Relaxed surfaces of HfTe4 (P4/mcc)

Miller indices refer to the conventional cell with roughly a = 6.6 Å, c = 7.2 Å. A slab's termination, or an adsorbate's site, needn't be the most stable one. Unless it was free, the lattice is the bulk crystal's, which may come from another functional.

A (110) slab (6 Hf and 24 Te atoms), relaxed in r2SCAN+rVV10:
30
Lattice="7.2353 0 0 0 9.3015 0 0 0 28.6789" pbc="T T F"
Te 0 0.555 7.598
Te 3.618 8.747 7.598
Te 3.618 1.981 8.591
Te 0 7.321 8.591
Hf 1.809 0 9.89
Hf 5.427 0 9.89
Te 0 2.244 10.571
Te 3.618 7.057 10.571
Te 3.618 0.85 12.101
Te 3.618 3.68 12.135
Te 0 5.621 12.135
Te 0 8.451 12.101
Te 0 2.502 13.417
Te 3.618 6.8 13.417
Hf 1.809 4.651 14.339
Hf 5.427 4.651 14.339
Te 3.618 2.502 15.262
Te 0 6.8 15.262
Te 0 3.68 16.544
Te 3.618 5.621 16.544
Te 0 0.85 16.578
Te 3.618 8.451 16.578
Te 3.618 2.244 18.108
Te 0 7.057 18.108
Hf 1.809 0 18.788
Hf 5.427 0 18.788
Te 0 1.981 20.088
Te 3.618 7.321 20.088
Te 3.618 0.555 21.08
Te 0 8.747 21.08

A (210) slab (8 Hf and 32 Te atoms), relaxed in r2SCAN+rVV10 with the first 16 atoms held:
40
Lattice="7.2353 0 0 0 14.7069 0 0 0 28.5399" pbc="T T F"
Te 3.618 11.918 12.216
Te 3.618 8.241 12.647
Hf 1.809 5.883 12.799
Hf 5.427 5.883 12.799
Te 3.618 3.525 12.952
Te 3.618 14.555 13.383
Te 0 1.537 13.946
Te 0 12.912 14.204
Te 0 7.678 14.336
Te 0 4.346 14.594
Te 3.618 6.035 15.157
Te 3.618 2.358 15.588
Hf 1.809 0 15.741
Hf 5.427 0 15.741
Te 3.618 12.349 15.893
Te 3.618 8.672 16.324
Te 3.618 11.861 7.63
Te 0 12.945 7.971
Te 0 10.222 8.103
Te 3.618 14.015 9.285
Te 3.618 9.322 10.02
Hf 1.798 11.705 9.957
Hf 5.437 11.705 9.957
Te 3.618 5.124 10.621
Te 0 7.36 10.955
Te 0 4.154 11.306
Te 0 13.597 11.405
Te 0 10.159 11.761
Te 0 10.43 16.779
Te 0 6.993 17.135
Te 0 1.729 17.234
Te 0 13.23 17.584
Te 3.618 0.759 17.919
Te 3.618 11.268 18.52
Hf 1.798 8.884 18.583
Hf 5.437 8.884 18.583
Te 3.618 6.574 19.255
Te 0 10.367 20.437
Te 0 7.645 20.569
Te 3.618 8.729 20.91
